Relaxed crystal structures

Na3PO4 (P-43m), relaxed in r2SCAN:
{"group": "P-43m", "cell": {"a": 4.754}, "sites": [["Na", "3c", 0, 0.5, 0.5], ["P", "1a", 0, 0, 0], ["O", "4e", 0.1884, 0.1884, 0.1884]]}

Na6O(SO4)S (F-43m), relaxed in r2SCAN:
{"group": "F-43m", "cell": {"a": 9.39}, "sites": [["Na", "24f", 0.2332, 0, 0], ["S", "4c", 0.25, 0.25, 0.25], ["S", "4d", 0.75, 0.75, 0.75], ["O", "4a", 0, 0, 0], ["O", "16e", 0.3411, 0.3411, 0.3411]]}

NaLiO (P213), relaxed in r2SCAN:
{"group": "P2_13", "cell": {"a": 5.141}, "sites": [["Na", "4a", 0.3203, 0.3203, 0.3203], ["Li", "4a", 0.6554, 0.6554, 0.6554], ["O", "4a", 0.0529, 0.0529, 0.0529]]}
